Relaxed surfaces of Al14P11As3 (P3)

Miller indices refer to the conventional cell with roughly a = 10.3 Å, c = 6.4 Å. A slab's termination, or an adsorbate's site, needn't be the most stable one. Unless it was free, the lattice is the bulk crystal's, which may come from another functional.

A (10-10) slab (28 Al, 6 As and 22 P atoms), relaxed in r2SCAN+rVV10 with the first 28 atoms held:
56
Lattice="6.3923 0 0 0 10.286 0 0 0 30.8892" pbc="T T F"
P 0.784 5.143 11.197
Al 3.17 5.143 11.197
Al 0.054 0.734 12.034
As 3.999 0.73 12.012
Al 3.164 8.773 12.444
P 0.794 8.803 12.462
P 3.988 4.416 13.297
Al 6.371 4.409 13.311
P 0.794 2.217 13.734
Al 3.164 2.248 13.717
Al 0.054 8.072 14.597
As 3.999 8.055 14.611
Al 3.17 5.807 15.021
P 0.791 5.853 15.016
Al 0.054 1.48 15.868
As 3.999 1.501 15.876
P 0.794 9.551 16.302
Al 3.164 9.551 16.337
P 3.989 5.143 17.135
Al 6.372 5.143 17.135
P 0.791 2.953 17.58
Al 3.17 2.98 17.618
P 3.988 8.831 18.426
Al 6.371 8.822 18.412
P 0.791 6.623 18.809
Al 3.17 6.642 18.767
P 3.988 2.182 19.684
Al 6.371 2.198 19.683
As 3.904 6.734 6.693
P 0.739 4.321 7.316
Al 6.115 6.37 7.495
Al 2.927 4.856 7.781
P 3.903 0.068 8.013
Al 3.241 8.167 8.589
P 0.805 8.1 8.677
Al 6.041 10.132 8.708
P 3.973 3.661 9.505
Al 6.376 3.7 9.453
Al 3.197 1.414 9.787
P 0.797 1.491 9.901
P 3.968 7.337 10.735
Al 6.358 7.332 10.806
Al 3.16 0.005 20.082
P 0.771 10.279 20.11
As 4.006 5.858 20.942
Al 0.082 5.955 20.998
Al 3.178 3.599 21.438
P 0.787 3.688 21.358
Al 2.851 7.543 22.199
P 4.006 9.565 22.22
Al 0.051 9.487 22.269
P 0.698 7.292 22.818
Al 6.15 2.493 23.097
Al 2.897 0.975 23.408
As 3.921 3.102 23.721
P 0.722 0.634 24.024

A (10-10) slab (28 Al, 6 As and 22 P atoms), relaxed in r2SCAN+rVV10 with the first 28 atoms held:
56
Lattice="6.3923 0 0 0 10.286 0 0 0 30.901" pbc="T T F"
P 0.791 8.096 11.244
Al 3.17 8.123 11.281
P 3.988 3.688 12.089
Al 6.371 3.679 12.075
Al 3.17 1.499 12.431
P 0.791 1.48 12.473
P 3.988 7.325 13.347
Al 6.371 7.341 13.347
P 0.784 5.143 13.768
Al 3.17 5.143 13.768
Al 0.054 0.734 14.605
As 3.999 0.73 14.583
P 0.794 8.803 15.033
Al 3.164 8.773 15.015
P 3.988 4.416 15.868
Al 6.371 4.409 15.882
P 0.794 2.217 16.305
Al 3.164 2.248 16.288
Al 0.054 8.072 17.168
As 3.999 8.055 17.182
Al 3.17 5.807 17.593
P 0.791 5.853 17.588
Al 0.054 1.48 18.439
As 3.999 1.501 18.447
P 0.794 9.551 18.873
Al 3.164 9.551 18.909
P 3.989 5.143 19.707
Al 6.372 5.143 19.707
P 3.929 9.642 6.81
P 0.74 7.261 7.31
Al 6.075 9.286 7.525
Al 2.921 7.824 7.757
As 3.871 3.031 7.97
Al 3.245 0.753 8.593
P 0.806 0.72 8.685
Al 6.083 2.776 8.722
Al 0.068 6.642 9.476
As 3.992 6.601 9.538
Al 3.194 4.309 9.923
P 0.799 4.414 9.965
P 3.973 0.018 10.768
Al 6.362 10.278 10.829
P 0.782 2.947 20.158
Al 3.166 2.985 20.174
P 3.992 8.809 21.008
Al 0.004 8.897 21.038
P 0.785 6.649 21.372
Al 3.186 6.602 21.438
Al 2.862 0.165 22.209
Al 0.058 2.144 22.311
P 4.013 2.196 22.288
P 0.702 10.228 22.833
Al 6.168 5.443 23.115
Al 2.907 3.917 23.444
As 3.932 6.051 23.71
P 0.731 3.587 24.059

A (12-30) slab (56 Al, 12 As and 44 P atoms), relaxed in r2SCAN+rVV10 with the first 56 atoms held:
112
Lattice="6.3923 0 0 0 27.2141 0 0 0 25.2207" pbc="T T F"
Al 3.17 0.065 10.345
Al 3.17 19.381 10.333
Al 3.164 23.31 10.327
P 0.791 0.023 10.365
P 0.794 3.878 10.386
Al 3.164 3.854 10.412
P 0.794 7.79 10.377
Al 3.164 7.825 10.384
P 0.784 11.663 10.375
Al 3.17 11.663 10.375
P 0.791 15.548 10.4
Al 3.17 15.544 10.445
P 0.791 19.418 10.359
P 0.794 23.321 10.36
P 3.988 1.943 11.519
Al 6.371 1.946 11.503
Al 0.054 5.836 11.507
As 3.999 5.847 11.527
P 3.988 9.739 11.486
Al 6.371 9.724 11.492
P 3.988 13.588 11.485
Al 6.371 13.601 11.495
P 3.989 17.495 11.497
Al 6.372 17.495 11.497
As 3.999 21.349 11.495
Al 0.054 21.371 11.495
Al 0.054 25.277 11.488
As 3.999 25.289 11.468
P 0.784 1.944 13.741
Al 3.17 1.944 13.741
P 0.791 9.699 13.726
Al 3.17 9.661 13.7
P 0.794 13.602 13.727
Al 3.164 13.591 13.694
P 0.791 17.518 13.731
Al 3.17 17.559 13.712
P 0.794 25.285 13.744
P 0.791 5.829 13.766
Al 3.17 5.825 13.812
Al 3.164 21.349 13.779
P 0.794 21.373 13.753
Al 3.164 25.32 13.751
As 3.999 15.569 14.835
P 3.988 0.02 14.853
Al 6.371 0.005 14.859
P 3.988 3.869 14.852
Al 6.371 3.881 14.862
P 3.989 7.775 14.864
Al 6.372 7.775 14.864
As 3.999 11.629 14.862
Al 0.054 11.652 14.862
Al 0.054 15.558 14.855
P 3.988 19.438 14.886
Al 6.371 19.44 14.87
Al 0.054 23.331 14.874
As 3.999 23.342 14.894
P 0.667 5.827 6.847
P 0.666 1.923 6.852
P 0.669 9.744 6.858
P 0.675 13.602 6.872
P 0.668 17.506 6.86
P 0.676 21.381 6.879
P 0.679 25.266 6.889
Al 2.822 1.872 7.462
Al 2.818 5.822 7.461
Al 2.822 9.784 7.479
Al 2.823 13.582 7.511
Al 2.822 17.547 7.478
Al 2.828 21.387 7.518
Al 2.83 25.255 7.535
As 4.038 3.848 8.084
Al 0.145 3.877 8.069
Al 0.146 7.783 8.062
As 4.041 7.8 8.059
Al 0.063 11.67 8.078
P 4.014 11.676 8.126
Al 0.146 15.557 8.081
As 4.037 15.569 8.108
Al 0.062 19.439 8.067
P 4.013 19.455 8.086
Al 0.062 23.321 8.071
P 4.014 23.317 8.079
Al 0.062 27.211 8.072
P 4.014 27.19 8.097
P 0.823 3.881 17.106
Al 3.264 3.871 17.145
P 0.82 7.792 17.112
P 0.823 11.662 17.134
P 0.824 15.563 17.127
P 0.816 19.441 17.123
P 0.819 27.197 17.107
Al 3.264 7.822 17.157
Al 3.258 11.646 17.23
Al 3.259 15.589 17.209
Al 3.264 19.443 17.181
P 0.825 23.321 17.152
Al 3.265 27.17 17.152
Al 3.263 23.316 17.253
Al 6.057 1.933 17.724
Al 6.062 5.834 17.716
Al 6.022 9.724 17.71
Al 6.052 13.614 17.733
Al 6.025 17.501 17.707
Al 6.026 21.379 17.717
Al 6.026 25.264 17.711
P 3.885 9.713 18.409
P 3.885 17.524 18.394
P 3.887 21.361 18.406
P 3.887 25.27 18.402
As 3.85 1.917 18.496
As 3.851 5.842 18.471
As 3.86 13.624 18.545

A (11-20) slab (28 Al, 6 As and 22 P atoms), relaxed in r2SCAN+rVV10 with the first 20 atoms held:
56
Lattice="6.3923 0 0 0 17.8158 0 0 0 24.1855" pbc="T T F"
P 0.794 5.507 10.595
Al 3.164 5.49 10.565
P 3.988 11.457 10.631
Al 6.371 11.456 10.614
Al 3.17 1.632 11.314
P 0.791 1.674 11.332
Al 0.054 7.64 11.333
As 3.999 7.648 11.312
Al 0.054 3.806 12.079
As 3.999 3.784 12.083
P 0.791 15.697 12.103
Al 3.17 15.702 12.149
P 3.989 0 12.813
Al 6.372 0 12.813
P 0.784 11.877 12.813
Al 3.17 11.877 12.813
P 0.794 8.075 13.547
Al 3.164 8.11 13.548
P 3.988 13.977 13.539
Al 6.371 13.992 13.547
P 0.727 6.72 6.839
P 0.675 2.915 7.542
Al 2.899 6.991 7.507
P 3.939 9.04 7.546
Al 6.103 8.405 8.007
Al 2.829 3.08 8.17
P 4.003 5.088 8.344
P 0.667 16.934 8.26
Al 0.048 5.027 8.353
Al 2.822 17.107 8.855
P 0.672 13.083 9.032
Al 0.053 1.24 9.081
P 4.007 1.284 9.088
Al 2.836 13.207 9.625
Al 3.197 9.379 9.754
Al 0.139 15.244 9.821
As 4.03 15.281 9.842
P 0.795 9.354 9.862
P 0.813 4.246 14.316
Al 0.008 10.198 14.333
P 3.993 10.206 14.271
Al 3.243 4.273 14.408
Al 6.062 6.283 14.542
P 0.81 0.448 15.023
Al 3.249 0.497 15.051
Al 6.017 2.457 15.243
As 3.847 6.483 15.279
P 0.811 14.423 15.756
Al 3.245 14.453 15.788
P 3.877 2.59 15.921
Al 6.058 16.454 15.978
Al 2.922 11.081 16.162
P 0.74 10.473 16.551
Al 6.124 12.531 16.664
As 3.846 16.625 16.723
As 3.907 12.789 17.491

A (41-50) slab (84 Al, 18 As and 66 P atoms), relaxed in r2SCAN+rVV10 with the first 56 atoms held:
168
Lattice="6.3923 0 0 0 47.1362 0 0 0 23.7619" pbc="T T F"
Al 3.17 17.998 10.848
P 3.988 0.012 10.887
Al 6.371 0.002 10.899
P 0.794 4.478 10.896
Al 3.164 4.451 10.872
Al 0.054 6.735 10.894
As 3.999 6.735 10.872
P 0.784 11.223 10.906
Al 3.17 11.223 10.906
P 3.988 13.445 10.905
Al 6.371 13.461 10.907
P 0.791 17.972 10.885
P 3.988 20.212 10.926
Al 6.371 20.206 10.91
P 0.791 24.7 10.929
P 3.989 26.935 10.906
Al 6.372 26.935 10.906
P 0.794 31.421 10.921
Al 0.054 33.678 10.913
As 3.999 33.697 10.924
P 0.791 38.133 10.903
Al 3.17 38.087 10.899
Al 0.054 40.392 10.91
As 3.999 40.372 10.921
P 0.794 44.906 10.901
Al 3.164 44.939 10.89
Al 3.17 24.72 10.97
Al 3.164 31.414 10.955
P 0.791 1.097 12.847
Al 3.17 1.051 12.843
P 0.794 7.87 12.845
Al 3.164 7.904 12.833
P 3.988 10.113 12.83
Al 6.371 10.102 12.843
P 0.794 14.578 12.84
Al 3.164 14.552 12.816
Al 0.054 16.836 12.838
As 3.999 16.836 12.816
P 0.784 21.324 12.85
Al 3.17 21.324 12.85
P 3.988 23.546 12.849
P 0.791 28.072 12.829
Al 3.17 28.098 12.792
P 3.989 37.036 12.85
Al 6.372 37.036 12.85
As 3.999 3.337 12.865
Al 0.054 3.356 12.854
Al 6.371 23.562 12.851
P 3.988 30.312 12.869
Al 6.371 30.306 12.854
P 0.791 34.801 12.873
Al 3.17 34.821 12.914
P 0.794 41.522 12.864
Al 3.164 41.515 12.899
Al 0.054 43.778 12.856
As 3.999 43.798 12.868
As 3.936 33.843 6.716
As 3.932 13.634 6.78
As 3.934 20.318 6.775
P 3.949 0.158 6.876
P 0.751 4.419 6.922
P 3.949 6.825 6.851
P 0.752 11.137 6.915
P 0.748 17.838 6.902
P 0.744 24.604 6.891
P 3.947 27.039 6.858
P 0.745 31.331 6.893
P 0.752 38.065 6.915
P 3.95 40.463 6.852
P 0.743 44.84 6.879
Al 2.941 18.256 7.44
Al 2.926 25.069 7.421
Al 2.929 31.795 7.406
Al 2.926 45.314 7.4
Al 2.938 4.859 7.477
Al 6.12 6.396 7.479
Al 2.939 11.577 7.465
Al 6.166 13.136 7.471
Al 6.171 19.84 7.467
Al 6.113 26.575 7.476
Al 6.151 33.327 7.454
Al 2.939 38.502 7.472
Al 6.121 40.04 7.481
Al 6.115 46.808 7.478
Al 3.197 7.862 8.827
Al 3.189 41.452 8.847
Al 3.198 1.108 8.897
Al 0.003 3.397 8.908
P 3.991 3.353 8.933
P 0.798 7.887 8.94
Al 0.003 10.14 8.913
Al 3.201 14.568 8.933
Al 0.007 16.861 8.911
Al 3.195 21.25 8.923
Al 0.082 23.6 8.916
Al 3.194 27.962 8.889
Al 0.079 30.326 8.912
As 4.003 30.275 8.948
Al 3.192 34.788 8.855
P 3.995 37.019 8.944
Al 0.007 37.058 8.908
P 0.8 41.529 8.945
Al 0.08 43.808 8.891
As 4.003 43.762 8.898
P 0.79 1.141 8.964
P 3.989 10.107 8.955
P 0.797 14.608 8.985
P 3.996 16.819 8.953
P 0.802 21.323 8.972
As 4.003 23.562 8.965
P 0.796 28.046 8.957
P 0.798 34.806 8.953
Al 0.005 0.025 14.845
P 0.799 4.496 14.815
As 4.003 6.732 14.832
P 0.795 11.217 14.792
As 4.005 13.448 14.832
P 0.8 17.978 14.788
Al 0.005 20.229 14.835
P 3.993 20.205 14.781
Al 3.194 24.605 14.847
P 0.799 24.689 14.788
As 4 26.922 14.791
Al 0.08 26.969 14.839
P 0.79 31.44 14.792
P 3.992 33.651 14.817
Al 3.2 38.139 14.831
P 0.797 38.177 14.778
Al 0.006 40.43 14.85
P 3.994 40.388 14.823
P 0.8 44.91 14.819
P 3.992 47.118 14.812
Al 3.186 4.427 14.925
Al 0.08 6.773 14.856
Al 3.194 11.138 14.852
Al 0.08 13.496 14.852
Al 3.196 17.964 14.869
Al 3.198 31.4 14.857
Al 0.004 33.697 14.85
Al 3.197 44.882 14.936
Al 2.94 1.475 16.279
Al 6.117 3.012 16.281
Al 6.115 9.752 16.279
Al 6.151 16.508 16.294
Al 2.939 21.639 16.301
Al 6.164 23.211 16.295
Al 2.925 28.459 16.313
Al 6.115 29.961 16.268
Al 2.938 35.114 16.308
Al 6.171 36.692 16.283
Al 2.939 41.877 16.29
Al 6.122 43.417 16.279
Al 2.927 8.252 16.359
Al 2.925 14.984 16.353
P 0.753 1.037 16.835
P 0.749 21.208 16.842
P 0.751 41.44 16.843
P 3.948 3.433 16.916
P 0.743 7.784 16.878
P 3.949 10.228 16.888
P 0.743 14.514 16.866
P 0.745 27.99 16.854
P 3.946 30.434 16.872
P 0.748 34.69 16.851
P 3.951 43.843 16.908
As 3.936 17.04 17.021
As 3.93 23.689 17.003
As 3.934 37.178 16.97

A (21-30) slab (56 Al, 12 As and 44 P atoms), relaxed in r2SCAN+rVV10 with the first 40 atoms held:
112
Lattice="6.3923 0 0 0 27.2141 0 0 0 27.2575" pbc="T T F"
P 0.794 24.427 11.287
Al 3.164 24.405 11.26
Al 0.054 26.662 11.608
As 3.999 26.665 11.585
Al 3.164 14.146 11.826
P 0.794 14.158 11.793
Al 0.054 16.392 12.108
As 3.999 16.41 12.122
P 0.784 3.888 12.26
Al 3.17 3.888 12.26
P 3.988 6.087 12.577
Al 6.371 6.103 12.581
P 0.791 20.803 12.734
Al 3.17 20.758 12.724
Al 0.054 23.038 13.064
As 3.999 23.017 13.073
P 0.791 10.57 13.204
Al 3.17 10.601 13.17
Al 6.371 12.778 13.548
P 3.988 12.782 13.564
P 0.794 0.293 13.7
Al 3.164 0.327 13.694
P 3.988 2.514 14.006
Al 6.371 2.502 14.018
P 0.791 17.224 14.208
Al 3.17 17.237 14.252
P 3.989 19.439 14.504
Al 6.372 19.439 14.504
Al 3.164 6.91 14.627
P 0.794 6.932 14.653
Al 0.054 9.167 14.975
As 3.999 9.17 14.952
P 0.794 23.877 15.16
Al 3.164 23.865 15.193
Al 0.054 26.111 15.475
As 3.999 26.129 15.489
P 0.784 13.607 15.627
Al 3.17 13.607 15.627
P 3.988 15.806 15.943
Al 6.371 15.822 15.948
P 0.725 7.977 6.847
P 3.946 10.394 7.143
Al 2.893 8.386 7.43
P 0.736 24.922 7.364
P 3.948 0.1 7.628
Al 6.105 9.841 7.715
P 0.747 14.659 7.799
As 3.939 17.168 7.981
Al 2.91 25.296 7.972
Al 6.118 26.799 8.204
P 0.699 4.362 8.253
Al 2.931 15.043 8.373
Al 6.154 16.554 8.645
Al 0.139 6.606 8.684
As 4.031 6.665 8.699
P 0.707 21.319 8.742
Al 2.854 4.581 8.877
Al 0.064 23.544 9.166
P 4.018 23.59 9.161
Al 3.185 11.039 9.272
Al 2.868 21.57 9.348
P 0.79 11.1 9.38
Al 0.08 13.366 9.647
Al 3.184 0.842 9.725
As 4.004 13.313 9.675
P 0.788 0.882 9.846
Al 0.003 3.133 10.122
P 3.991 3.037 10.186
Al 3.186 17.789 10.233
P 0.792 17.813 10.341
P 3.996 19.992 10.635
Al 0.008 20.068 10.595
P 0.786 7.494 10.831
Al 3.173 7.526 10.881
P 3.984 9.741 11.118
Al 6.376 9.713 11.154
P 0.789 3.286 16.104
Al 3.175 3.27 16.091
Al 0.053 5.522 16.402
As 3.984 5.548 16.476
Al 3.205 20.225 16.626
P 0.8 20.29 16.574
P 3.991 22.464 16.927
Al 0.003 22.515 16.967
P 0.8 10.014 17.066
Al 3.198 9.956 17.156
P 3.986 12.204 17.368
Al 6.389 12.24 17.433
P 0.798 26.95 17.582
Al 3.197 26.905 17.691
P 3.986 1.926 17.887
Al 6.39 1.957 17.935
Al 6.099 18.705 17.894
P 0.826 16.654 18.034
Al 3.261 16.682 18.072
Al 6.076 8.439 18.381
P 0.813 6.393 18.521
As 3.88 18.988 18.611
Al 2.943 23.732 18.594
Al 3.239 6.457 18.668
Al 6.122 25.257 18.81
Al 2.941 13.436 19.06
P 0.754 23.222 19.084
As 3.884 8.764 19.169
Al 6.136 14.97 19.285
Al 2.934 3.233 19.527
P 0.752 12.929 19.55
P 3.952 25.59 19.491
Al 6.084 4.721 19.748
P 0.752 2.708 20.032
As 3.918 15.365 20.054
P 3.933 5.071 20.454
